Relaxed point defects in SiC (R3m)

Each is one defect in a periodic cell, named by the atoms that it adds and removes. Nearby atoms may have rearranged, and its site needn't be the most stable one. Unless it was free, the lattice is the bulk crystal's, which may come from another functional.

Co in place of one Si atom (C81CoSi80, charge -3, atomic moments summing to 2.7 μB), loosely relaxed in r2SCAN:
162
Lattice="-9.2342 0 0 -4.6171 -7.997 0 0 -1.7771 22.6681" pbc="T T T"
Si -10.773 -7.991 0.022
Si -7.694 -7.991 0.022
Si -4.617 -7.991 0.022
Si -9.234 -5.327 0.017
Si -6.155 -5.327 0.022
Si -3.079 -5.326 0.021
Si -7.694 -2.66 0.018
Si -4.617 -2.661 0.021
Si -1.54 -2.659 0.017
C -10.776 -8.003 1.903
C -7.697 -8.003 1.903
C -4.619 -8.002 1.901
C -9.236 -5.339 1.893
C -6.157 -5.337 1.901
C -3.081 -5.337 1.9
C -7.695 -2.67 1.893
C -4.62 -2.672 1.903
C -1.544 -2.67 1.893
Si -12.318 -7.117 2.543
Si -9.239 -7.117 2.536
Si -6.159 -7.117 2.542
Si -10.775 -4.451 2.529
Si -7.702 -4.45 2.529
Si -4.621 -4.453 2.543
Si -9.238 -1.79 2.528
Si -6.161 -1.787 2.537
Si -3.082 -1.788 2.536
C -12.32 -7.127 4.428
C -9.241 -7.127 4.428
C -6.162 -7.127 4.426
C -10.773 -4.458 4.405
C -7.708 -4.458 4.405
C -4.624 -4.464 4.428
C -9.241 -1.803 4.404
C -6.163 -1.796 4.429
C -3.085 -1.796 4.428
Si -10.783 -8.009 5.06
Si -7.693 -8.009 5.06
Si -4.621 -8.02 5.078
Si -9.238 -5.34 5.053
Si -6.166 -5.343 5.079
Si -3.076 -5.343 5.077
Si -7.705 -2.684 5.056
Si -4.621 -2.688 5.06
Si -1.537 -2.684 5.053
C -4.614 -8.101 6.907
C -10.775 -8.006 6.945
C -7.696 -8.007 6.946
C -9.233 -5.344 6.941
C -6.236 -5.29 6.907
C -2.999 -5.294 6.906
C -7.691 -2.672 6.943
C -4.618 -2.677 6.945
C -1.542 -2.671 6.941
Si -10.788 -6.21 7.554
Si -7.674 -6.209 7.554
Co -4.613 -6.225 7.581
Si -9.23 -3.559 7.554
Si -6.162 -3.586 7.552
Si -3.069 -3.583 7.553
Si -7.719 -0.889 7.553
Si -4.616 -0.896 7.56
Si -1.512 -0.887 7.553
C -10.768 -6.217 9.467
C -7.687 -6.218 9.468
C -9.228 -3.554 9.466
C -6.152 -3.556 9.469
C -3.069 -3.556 9.467
C -7.692 -0.889 9.469
C -4.611 -0.889 9.468
C -1.53 -0.888 9.468
C -4.61 -6.219 9.6
Si -10.776 -7.995 10.072
Si -7.686 -7.996 10.072
Si -4.613 -7.974 10.083
Si -9.23 -5.337 10.072
Si -6.131 -5.345 10.083
Si -3.096 -5.346 10.083
Si -7.689 -2.666 10.074
Si -4.613 -2.676 10.071
Si -1.538 -2.665 10.072
C -10.774 -8 11.98
C -7.694 -7.999 11.981
C -4.616 -8.014 12.004
C -9.233 -5.332 11.982
C -6.168 -5.326 12.004
C -3.066 -5.327 12.003
C -7.696 -2.669 11.983
C -4.617 -2.669 11.98
C -1.537 -2.669 11.982
Si -12.318 -7.11 12.605
Si -9.237 -7.112 12.601
Si -6.154 -7.111 12.606
Si -4.619 -4.451 12.605
Si -10.773 -4.446 12.611
Si -7.698 -4.446 12.611
Si -9.236 -1.783 12.611
Si -6.159 -1.782 12.603
Si -3.079 -1.782 12.601
C -12.317 -7.115 14.512
C -9.24 -7.113 14.507
C -6.163 -7.115 14.513
C -10.775 -4.446 14.515
C -7.704 -4.447 14.515
C -4.623 -4.447 14.512
C -9.24 -1.787 14.515
C -6.162 -1.783 14.509
C -3.083 -1.783 14.507
Si -10.776 -7.999 15.13
Si -7.698 -8 15.13
Si -4.62 -8.001 15.13
Si -9.237 -5.333 15.134
Si -6.159 -5.333 15.13
Si -3.079 -5.333 15.13
Si -7.699 -2.669 15.134
Si -4.619 -2.668 15.13
Si -1.541 -2.669 15.134
C -10.771 -7.992 17.02
C -7.694 -7.992 17.02
C -4.616 -7.992 17.02
C -9.233 -5.327 17.023
C -6.155 -5.326 17.02
C -3.076 -5.326 17.02
C -7.693 -2.66 17.023
C -4.615 -2.66 17.02
C -1.539 -2.66 17.023
Si -12.308 -8.875 17.657
Si -9.23 -8.876 17.659
Si -6.152 -8.875 17.658
Si -10.77 -6.21 17.658
Si -7.691 -6.21 17.659
Si -4.613 -6.21 17.656
Si -9.231 -3.544 17.659
Si -6.152 -3.544 17.658
Si -3.075 -3.545 17.658
C -12.305 -8.861 19.544
C -9.227 -8.861 19.547
C -6.148 -8.86 19.545
C -10.766 -6.196 19.545
C -7.687 -6.195 19.546
C -4.609 -6.195 19.543
C -9.226 -3.529 19.546
C -6.148 -3.529 19.546
C -3.071 -3.529 19.546
Si -10.769 -7.978 20.182
Si -7.689 -7.978 20.182
Si -4.611 -7.977 20.181
Si -9.229 -5.312 20.181
Si -6.149 -5.312 20.181
Si -3.074 -5.312 20.181
Si -7.689 -2.645 20.182
Si -4.612 -2.647 20.183
Si -1.534 -2.645 20.181
C -10.771 -7.987 22.058
C -7.692 -7.988 22.057
C -4.615 -7.987 22.057
C -9.232 -5.321 22.056
C -6.153 -5.322 22.057
C -3.076 -5.321 22.057
C -7.693 -2.654 22.058
C -4.615 -2.655 22.06
C -1.536 -2.654 22.057

Co in place of one Si atom (C81CoSi80, charge -2, atomic moments summing to 2.4 μB), loosely relaxed in r2SCAN:
162
Lattice="-9.2342 0 0 -4.6171 -7.997 0 0 -1.7771 22.6681" pbc="T T T"
Si -10.774 -7.997 0.023
Si -7.694 -7.997 0.023
Si -4.616 -7.995 0.023
Si -9.234 -5.332 0.018
Si -6.154 -5.331 0.023
Si -3.079 -5.331 0.022
Si -7.693 -2.664 0.018
Si -4.617 -2.666 0.023
Si -1.539 -2.664 0.018
C -10.776 -8 1.901
C -7.697 -8 1.9
C -4.62 -8 1.898
C -9.236 -5.337 1.889
C -6.159 -5.335 1.898
C -3.08 -5.334 1.897
C -7.695 -2.667 1.89
C -4.619 -2.668 1.9
C -1.544 -2.667 1.889
Si -9.239 -7.112 2.547
Si -10.774 -4.445 2.539
Si -7.703 -4.446 2.54
Si -9.239 -1.786 2.54
Si -6.162 -1.783 2.547
Si -3.082 -1.783 2.547
Si -12.318 -7.112 2.552
Si -6.16 -7.113 2.553
Si -4.622 -4.449 2.551
C -12.32 -7.114 4.427
C -9.241 -7.115 4.43
C -6.162 -7.115 4.428
C -4.624 -4.451 4.427
C -10.773 -4.446 4.406
C -7.708 -4.446 4.407
C -9.241 -1.791 4.407
C -6.163 -1.784 4.43
C -3.085 -1.784 4.43
Si -10.783 -7.997 5.07
Si -7.693 -7.998 5.07
Si -4.62 -8.007 5.088
Si -9.238 -5.328 5.064
Si -6.165 -5.332 5.088
Si -3.077 -5.332 5.087
Si -7.705 -2.673 5.067
Si -4.621 -2.677 5.07
Si -1.537 -2.673 5.064
C -4.614 -8.092 6.911
C -10.774 -7.998 6.949
C -7.695 -7.998 6.95
C -9.234 -5.337 6.945
C -6.235 -5.282 6.911
C -3 -5.286 6.91
C -7.691 -2.664 6.946
C -4.618 -2.668 6.949
C -1.543 -2.663 6.945
Si -10.789 -6.202 7.561
Si -7.673 -6.201 7.561
Co -4.614 -6.218 7.584
Si -9.23 -3.551 7.56
Si -6.161 -3.579 7.559
Si -3.07 -3.577 7.561
Si -7.719 -0.88 7.559
Si -4.615 -0.888 7.567
Si -1.511 -0.879 7.56
C -10.768 -6.212 9.471
C -7.688 -6.212 9.471
C -6.152 -3.552 9.472
C -3.07 -3.551 9.471
C -9.228 -3.549 9.47
C -7.692 -0.884 9.472
C -4.611 -0.884 9.472
C -1.53 -0.884 9.471
C -4.61 -6.214 9.6
Si -10.777 -7.991 10.074
Si -7.686 -7.991 10.075
Si -4.614 -7.969 10.085
Si -9.231 -5.333 10.076
Si -6.131 -5.342 10.085
Si -3.096 -5.341 10.085
Si -7.689 -2.662 10.076
Si -4.614 -2.671 10.074
Si -1.538 -2.661 10.076
C -10.774 -7.997 11.983
C -7.694 -7.997 11.984
C -4.617 -8.012 12.007
C -9.234 -5.33 11.986
C -6.168 -5.325 12.007
C -3.066 -5.325 12.006
C -7.696 -2.667 11.986
C -4.617 -2.667 11.983
C -1.537 -2.667 11.986
Si -12.318 -7.109 12.602
Si -9.237 -7.11 12.599
Si -6.155 -7.109 12.603
Si -10.773 -4.445 12.609
Si -7.699 -4.445 12.609
Si -4.619 -4.45 12.603
Si -9.236 -1.782 12.609
Si -6.159 -1.78 12.6
Si -3.08 -1.781 12.599
C -12.317 -7.115 14.514
C -9.24 -7.114 14.509
C -6.163 -7.115 14.514
C -10.775 -4.447 14.518
C -7.704 -4.447 14.518
C -4.623 -4.448 14.514
C -9.24 -1.787 14.517
C -6.162 -1.784 14.51
C -3.083 -1.784 14.509
Si -10.776 -8 15.122
Si -7.698 -8.001 15.123
Si -4.62 -8.002 15.122
Si -9.237 -5.334 15.127
Si -6.16 -5.334 15.123
Si -3.08 -5.334 15.122
Si -7.699 -2.67 15.127
Si -4.62 -2.669 15.123
Si -1.541 -2.67 15.127
C -10.771 -7.997 17.019
C -7.695 -7.997 17.02
C -4.616 -7.997 17.019
C -9.233 -5.332 17.023
C -6.155 -5.331 17.02
C -3.076 -5.331 17.02
C -7.693 -2.665 17.022
C -4.616 -2.665 17.02
C -1.539 -2.665 17.023
Si -12.308 -8.883 17.646
Si -9.23 -8.883 17.648
Si -6.152 -8.883 17.647
Si -10.77 -6.218 17.647
Si -7.691 -6.218 17.648
Si -4.613 -6.218 17.646
Si -9.23 -3.552 17.648
Si -6.152 -3.552 17.648
Si -3.075 -3.552 17.648
C -12.304 -8.878 19.541
C -9.226 -8.879 19.544
C -6.148 -8.878 19.542
C -10.765 -6.213 19.543
C -7.686 -6.213 19.543
C -4.609 -6.213 19.541
C -9.226 -3.546 19.543
C -6.147 -3.547 19.543
C -3.07 -3.546 19.543
Si -10.768 -7.992 20.17
Si -7.689 -7.992 20.17
Si -4.611 -7.992 20.169
Si -9.229 -5.326 20.17
Si -6.149 -5.327 20.169
Si -3.073 -5.327 20.169
Si -7.689 -2.66 20.169
Si -4.611 -2.661 20.172
Si -1.533 -2.66 20.17
C -10.771 -7.995 22.052
C -7.691 -7.995 22.052
C -4.614 -7.994 22.051
C -9.231 -5.328 22.051
C -6.152 -5.329 22.051
C -3.076 -5.329 22.051
C -7.692 -2.662 22.051
C -4.614 -2.663 22.055
C -1.535 -2.661 22.052

Co in place of one Si atom (C81CoSi80, atomic moments summing to 0.8 μB), loosely relaxed in r2SCAN:
162
Lattice="-9.2342 0 0 -4.6171 -7.997 0 0 -1.7771 22.6681" pbc="T T T"
Si -10.793 -7.99 0.02
Si -7.686 -7.979 0.028
Si -9.239 -5.336 0.016
Si -6.164 -5.322 0.032
Si -3.077 -5.333 0.035
Si -10.759 -2.68 0.019
Si -7.698 -2.677 0.007
Si -4.623 -2.667 0.017
Co -9.219 -0.004 0.013
C -10.788 -7.987 1.906
C -7.705 -7.985 1.91
C -4.643 -7.948 1.933
C -9.244 -5.324 1.906
C -6.173 -5.309 1.916
C -3.082 -5.312 1.915
C -7.707 -2.655 1.898
C -4.625 -2.655 1.905
C -1.545 -2.657 1.903
Si -12.324 -7.087 2.534
Si -9.249 -7.102 2.538
Si -6.178 -7.081 2.542
Si -10.781 -4.432 2.542
Si -7.712 -4.429 2.541
Si -4.63 -4.431 2.54
Si -9.245 -1.762 2.517
Si -6.171 -1.769 2.533
Si -3.087 -1.768 2.534
C -12.326 -7.101 4.434
C -9.25 -7.103 4.432
C -6.176 -7.097 4.441
C -10.785 -4.435 4.434
C -7.712 -4.434 4.434
C -4.631 -4.437 4.433
C -9.248 -1.764 4.426
C -6.17 -1.772 4.429
C -3.092 -1.771 4.429
Si -10.785 -7.99 5.055
Si -7.708 -7.988 5.057
Si -4.631 -7.984 5.054
Si -9.245 -5.323 5.057
Si -6.169 -5.319 5.059
Si -3.088 -5.321 5.056
Si -7.706 -2.655 5.053
Si -4.628 -2.657 5.054
Si -1.549 -2.655 5.052
C -10.779 -7.988 6.943
C -7.702 -7.988 6.945
C -4.623 -7.987 6.944
C -9.24 -5.323 6.944
C -6.162 -5.321 6.946
C -3.083 -5.322 6.944
C -7.702 -2.655 6.943
C -4.623 -2.656 6.943
C -1.543 -2.655 6.942
Si -10.776 -6.21 7.574
Si -7.698 -6.21 7.576
Si -4.62 -6.208 7.574
Si -9.237 -3.544 7.574
Si -6.159 -3.542 7.575
Si -3.08 -3.543 7.573
Si -7.699 -0.877 7.574
Si -4.62 -0.878 7.575
Si -1.542 -0.877 7.574
C -10.771 -6.209 9.469
C -7.693 -6.209 9.47
C -4.615 -6.209 9.469
C -9.232 -3.543 9.469
C -6.155 -3.543 9.469
C -3.076 -3.543 9.468
C -7.694 -0.877 9.469
C -4.616 -0.877 9.47
C -1.537 -0.878 9.469
Si -10.775 -7.989 10.092
Si -7.696 -7.989 10.091
Si -4.618 -7.989 10.092
Si -9.235 -5.324 10.092
Si -6.157 -5.324 10.092
Si -3.079 -5.324 10.091
Si -7.696 -2.658 10.092
Si -4.618 -2.658 10.091
Si -1.539 -2.658 10.091
C -10.777 -7.996 11.98
C -7.698 -7.996 11.979
C -4.62 -7.996 11.98
C -9.237 -5.33 11.981
C -6.16 -5.33 11.98
C -3.081 -5.33 11.979
C -7.698 -2.665 11.98
C -4.62 -2.665 11.98
C -1.542 -2.665 11.98
Si -12.318 -7.11 12.609
Si -9.24 -7.111 12.61
Si -6.162 -7.111 12.609
Si -10.779 -4.445 12.61
Si -7.701 -4.445 12.61
Si -4.623 -4.445 12.609
Si -9.24 -1.779 12.609
Si -6.161 -1.779 12.609
Si -3.083 -1.779 12.609
C -12.32 -7.117 14.505
C -9.243 -7.118 14.504
C -6.165 -7.118 14.504
C -10.782 -4.452 14.505
C -7.703 -4.452 14.505
C -4.625 -4.451 14.504
C -9.242 -1.786 14.504
C -6.164 -1.785 14.504
C -3.086 -1.785 14.503
Si -10.779 -8.004 15.127
Si -7.7 -8.004 15.127
Si -4.622 -8.004 15.126
Si -9.239 -5.34 15.127
Si -6.161 -5.339 15.126
Si -3.084 -5.338 15.127
Si -7.7 -2.672 15.126
Si -4.622 -2.671 15.125
Si -1.544 -2.672 15.125
C -10.774 -8.004 17.017
C -7.695 -8.003 17.017
C -4.618 -8.005 17.015
C -9.235 -5.34 17.014
C -6.156 -5.34 17.014
C -3.079 -5.338 17.017
C -7.694 -2.673 17.014
C -4.616 -2.67 17.013
C -1.539 -2.672 17.014
Si -12.311 -8.89 17.647
Si -9.232 -8.889 17.647
Si -6.154 -8.89 17.646
Si -10.772 -6.225 17.646
Si -7.692 -6.224 17.647
Si -4.615 -6.228 17.648
Si -9.231 -3.562 17.64
Si -6.15 -3.561 17.64
Si -3.076 -3.558 17.643
C -12.306 -8.892 19.543
C -9.228 -8.883 19.545
C -6.149 -8.889 19.543
C -10.767 -6.223 19.542
C -7.687 -6.221 19.543
C -4.61 -6.226 19.55
C -9.224 -3.563 19.53
C -6.138 -3.561 19.53
C -3.071 -3.556 19.539
Si -10.773 -8.001 20.169
Si -7.69 -7.999 20.17
Si -4.613 -8.017 20.178
Si -9.23 -5.338 20.164
Si -6.15 -5.335 20.171
Si -3.073 -5.336 20.167
Si -7.69 -2.68 20.152
Si -4.611 -2.667 20.162
Si -1.522 -2.673 20.151
C -7.679 -2.717 22.02
C -1.544 -2.69 22.039
C -10.777 -7.996 22.06
C -7.694 -7.99 22.061
C -4.633 -7.959 22.086
C -9.231 -5.343 22.054
C -6.153 -5.332 22.057
C -3.079 -5.329 22.056
C -4.615 -2.666 22.054
